Relaxed structures from a DFT study of gaseous InF3(NHMe2); name: (dimethylamine)trifluoroindium

They can include metastable forms and fragments. An ion may have rearranged or come apart. Learned potentials proposed many of the starting structures.

The neutral form of InF3(NHMe2) (2 C, 3 F, 7 H, 1 In and 1 N atoms, singlet), relaxed in ωB97X-D3(BJ):
14
pbc="F F F"
In -1.08 1.555 0.245
F 0.598 2.533 -0.004
F -1.76 1.406 2.07
F -2.352 1.567 -1.238
C 0.746 -0.729 1.099
N -0.214 -0.484 0.001
C 0.403 -0.582 -1.339
H 1.525 0.046 1.061
H 1.215 -1.722 1.003
H 0.22 -0.654 2.06
H -0.971 -1.158 0.067
H -0.368 -0.412 -2.103
H 0.87 -1.568 -1.492
H 1.168 0.202 -1.429

The cation of InF3(NHMe2) (2 C, 3 F, 7 H, 1 In and 1 N atoms, charge +1, doublet), relaxed in ωB97X-D3(BJ):
14
pbc="F F F"
In -1.679 -2.83 -1.799
F -0.812 -1.358 -0.785
F -2.519 -4.039 -0.604
F -1.387 -2.557 -3.653
C -0.014 1.006 1.767
N 0.388 0.661 0.436
C 1.418 1.359 -0.272
H 0.123 2.083 1.944
H -1.052 0.689 1.941
H 0.639 0.456 2.476
H -0.09 -0.134 -0.041
H 0.94 2.167 -0.864
H 1.916 0.677 -0.976
H 2.129 1.818 0.429

The anion of InF3(NHMe2) (2 C, 3 F, 7 H, 1 In and 1 N atoms, charge -1, doublet), relaxed in ωB97X-D3(BJ):
14
pbc="F F F"
In -1.663 1.398 0.363
F 0.119 2.457 0.152
F -1.913 0.218 2.059
F -2.456 0.476 -1.326
C 0.895 -0.46 1.064
N -0.092 -0.395 -0.009
C 0.498 -0.317 -1.341
H 1.465 0.481 1.063
H 1.596 -1.311 0.943
H 0.364 -0.543 2.023
H -0.742 -1.169 0.054
H -0.313 -0.297 -2.082
H 1.184 -1.164 -1.55
H 1.059 0.627 -1.414

The neutral form of InF2(NHMe2) (2 C, 2 F, 7 H, 1 In and 1 N atoms, doublet), relaxed in ωB97X-D3(BJ):
13
pbc="F F F"
In -0.351 -2.171 -0.116
F 1.513 -1.909 -0.769
F -1.678 -1.972 -1.584
C -0.289 0.778 -0.927
N -0.436 0.088 0.372
C 0.624 0.455 1.326
H -0.3 1.873 -0.798
H 0.667 0.47 -1.373
H -1.102 0.462 -1.594
H -1.344 0.316 0.764
H 0.669 1.546 1.481
H 0.441 -0.039 2.292
H 1.586 0.103 0.927

The cation of InF2(NHMe2) (2 C, 2 F, 7 H, 1 In and 1 N atoms, charge +1, singlet), relaxed in ωB97X-D3(BJ):
13
pbc="F F F"
In -1.856 0.266 -0.764
F -3.144 -0.117 0.572
F -1.62 0.538 -2.624
C 1.182 0.204 -0.825
N 0.093 0.387 0.185
C 0.185 -0.584 1.319
H 1.079 0.956 -1.619
H 2.162 0.304 -0.337
H 1.099 -0.798 -1.266
H 0.195 1.323 0.579
H -0.623 -0.39 2.037
H 0.087 -1.606 0.927
H 1.161 -0.484 1.815

The anion of InF2(NHMe2) (2 C, 2 F, 7 H, 1 In and 1 N atoms, charge -1, singlet), relaxed in ωB97X-D3(BJ):
13
pbc="F F F"
In -2.319 -0.099 -1.42
F -2.932 -0.234 0.587
F -1.571 1.903 -1.2
C 1.38 -0.032 -0.791
N 0.107 0.025 -0.108
C 0.12 -0.478 1.251
H 1.278 0.423 -1.789
H 2.199 0.495 -0.251
H 1.694 -1.083 -0.926
H -0.298 0.961 -0.172
H -0.898 -0.393 1.66
H 0.402 -1.546 1.25
H 0.839 0.058 1.91
